Relaxed structures: I41/amd Sn(110) on R-3m Pt2Te3(0001)

9 cells of Sn(110) on 8 of Pt2Te3(0001), with [1-10] along [1-210]; the film is strained by −2.8% and −3.0% in the plane and +2.5% along its normal. The learned potential PET-MAD placed the film on the substrate, for up to three pairs of terminations. DFT then relaxed up to 6 Å on each side of the interface, with the rest of the substrate held and the rest of the film rigid, and the same atoms of each slab alone.

The interface (Pt32Sn54Te48), relaxed in r2SCAN+rVV10:
134
Lattice="-8.0274 0 0 4.0137 -13.9038 0 0 0 43.2" pbc="T T F"
Te -4.024 -11.591 7.582
Te -0.01 -11.591 7.582
Te -2.017 -8.115 7.582
Te 1.996 -8.115 7.582
Te -4.024 -4.639 7.582
Te -0.01 -4.639 7.582
Te -6.031 -1.163 7.582
Te -2.017 -1.163 7.582
Pt -2.017 -12.75 8.977
Pt 1.997 -12.75 8.977
Pt -4.024 -9.274 8.977
Pt -0.01 -9.274 8.977
Pt -6.03 -5.798 8.977
Pt -2.017 -5.798 8.977
Pt -4.024 -2.322 8.977
Pt -0.01 -2.322 8.977
Te -2.018 -10.432 10.352
Te 1.996 -10.432 10.352
Te -4.025 -6.956 10.352
Te -0.011 -6.956 10.352
Te -6.031 -3.48 10.352
Te -2.018 -3.48 10.352
Te -4.025 -0.004 10.352
Te -0.011 -0.004 10.352
Te -4.014 -11.586 13.05
Te 0 -11.586 13.05
Te -2.007 -8.111 13.05
Te 2.007 -8.111 13.05
Te -4.014 -4.635 13.05
Te 0 -4.635 13.05
Te -6.021 -1.159 13.05
Te -2.007 -1.159 13.05
Pt -2.007 -12.745 14.255
Pt 2.007 -12.745 14.255
Pt -4.014 -9.269 14.255
Pt 0 -9.269 14.255
Pt -6.021 -5.793 14.255
Pt -2.007 -5.793 14.255
Pt -4.014 -2.317 14.255
Pt 0 -2.317 14.255
Pt -2.007 -10.428 15.722
Pt 2.007 -10.428 15.722
Pt -4.014 -6.952 15.722
Pt 0 -6.952 15.722
Pt -6.021 -3.476 15.722
Pt -2.007 -3.476 15.722
Pt -4.014 0 15.722
Pt 0 0 15.722
Te -4.014 -11.586 16.927
Te 0 -11.586 16.927
Te -2.007 -8.111 16.927
Te 2.007 -8.111 16.927
Te -4.014 -4.635 16.927
Te 0 -4.635 16.927
Te -6.021 -1.159 16.927
Te -2.007 -1.159 16.927
Te 2.009 -12.775 19.541
Te -2.004 -12.749 19.534
Te -4.009 -9.282 19.529
Te 0.008 -9.284 19.535
Te -6.021 -5.801 19.535
Te -2.001 -5.812 19.541
Te -4 -2.33 19.533
Te 0 -2.329 19.538
Pt 2.014 -10.456 20.89
Pt -2.003 -10.446 20.911
Pt -4.017 -6.955 20.907
Pt 0.01 -6.955 20.918
Pt -6.014 -3.5 20.903
Pt -2.002 -3.496 20.908
Pt -8.024 -0.004 20.916
Pt -4.011 -0.003 20.918
Te -6.016 -1.177 22.246
Te -4.007 -11.599 22.321
Te 0.005 -11.596 22.32
Te -2.005 -8.132 22.263
Te 2.017 -8.136 22.26
Te -4.003 -4.652 22.322
Te 0.002 -4.643 22.322
Te -2.001 -1.186 22.29
Sn -1.981 -11.849 25.137
Sn -1.961 -5.625 25.123
Sn 2.033 -13.245 25.156
Sn -5.99 -4.054 25.196
Sn 2.031 -10.201 25.251
Sn -1.937 -8.81 25.322
Sn 2.031 -7.091 25.266
Sn -1.973 -2.575 25.251
Sn -5.963 -1.019 25.341
Sn -4.123 -11.911 27.212
Sn -4.17 -8.796 27.248
Sn -4.074 -5.702 27.232
Sn -0.11 -4.211 27.236
Sn -0.207 -1.091 27.205
Sn -0.052 -13.431 27.261
Sn -0.08 -10.387 27.293
Sn -0.132 -7.268 27.256
Sn -4.105 -2.624 27.295
Sn -2.171 -13.156 29.427
Sn -6.167 -5.433 29.438
Sn 1.866 -11.616 29.452
Sn -2.168 -10.067 29.452
Sn 1.822 -8.519 29.465
Sn -2.178 -6.976 29.459
Sn -2.152 -3.892 29.459
Sn -6.198 -2.334 29.45
Sn -2.187 -0.796 29.474
Sn 3.75 -13.535 31.535
Sn -0.264 -11.99 31.535
Sn -4.278 -10.445 31.535
Sn -0.264 -8.9 31.535
Sn -4.278 -7.356 31.535
Sn -0.264 -5.811 31.535
Sn -4.278 -4.266 31.535
Sn -0.264 -2.721 31.535
Sn -4.278 -1.176 31.535
Sn 1.744 -12.775 33.708
Sn -2.269 -11.23 33.708
Sn 1.744 -9.685 33.708
Sn -2.269 -8.14 33.708
Sn 1.744 -6.595 33.708
Sn -2.269 -5.05 33.708
Sn -6.283 -3.506 33.708
Sn -2.269 -1.961 33.708
Sn -6.283 -0.416 33.708
Sn -0.264 -13.543 35.764
Sn -4.277 -11.998 35.764
Sn -0.264 -10.453 35.764
Sn -4.277 -8.908 35.764
Sn -0.264 -7.363 35.764
Sn -4.278 -5.818 35.764
Sn -0.264 -4.274 35.764
Sn -4.277 -2.729 35.764
Sn -0.264 -1.184 35.764

The strained slab of I41/amd Sn(110) alone (Sn54), relaxed in r2SCAN+rVV10:
54
Lattice="-8.0274 0 0 4.0137 -13.9038 0 0 0 24" pbc="T T F"
Sn 2.06 -13.364 6.726
Sn -1.953 -11.819 6.727
Sn 2.06 -10.274 6.726
Sn -1.952 -8.729 6.726
Sn 2.06 -7.184 6.725
Sn -1.954 -5.639 6.726
Sn -5.968 -4.095 6.726
Sn -1.953 -2.55 6.726
Sn -5.967 -1.005 6.726
Sn -0.109 -13.443 8.719
Sn -4.123 -11.898 8.719
Sn -0.109 -10.353 8.72
Sn -4.123 -8.808 8.718
Sn -0.109 -7.263 8.719
Sn -4.124 -5.719 8.719
Sn -0.11 -4.174 8.719
Sn -4.123 -2.629 8.719
Sn -0.109 -1.084 8.719
Sn -2.161 -13.194 10.97
Sn 1.853 -11.649 10.971
Sn -2.161 -10.104 10.97
Sn 1.853 -8.559 10.97
Sn -2.161 -7.014 10.97
Sn -6.174 -5.47 10.971
Sn -2.161 -3.925 10.971
Sn -6.175 -2.38 10.97
Sn -2.161 -0.835 10.971
Sn 3.741 -13.518 13.029
Sn -0.272 -11.974 13.029
Sn -4.286 -10.429 13.029
Sn -0.272 -8.884 13.029
Sn -4.286 -7.339 13.029
Sn -0.272 -5.794 13.029
Sn -4.286 -4.249 13.029
Sn -0.272 -2.704 13.029
Sn -4.286 -1.16 13.029
Sn 1.736 -12.758 15.202
Sn -2.278 -11.213 15.202
Sn 1.736 -9.668 15.202
Sn -2.278 -8.124 15.202
Sn 1.736 -6.579 15.202
Sn -2.278 -5.034 15.202
Sn -6.291 -3.489 15.202
Sn -2.278 -1.944 15.202
Sn -6.291 -0.399 15.202
Sn -0.272 -13.526 17.258
Sn -4.286 -11.981 17.258
Sn -0.272 -10.436 17.258
Sn -4.286 -8.892 17.258
Sn -0.272 -7.347 17.258
Sn -4.286 -5.802 17.258
Sn -0.272 -4.257 17.258
Sn -4.286 -2.712 17.258
Sn -0.272 -1.167 17.258
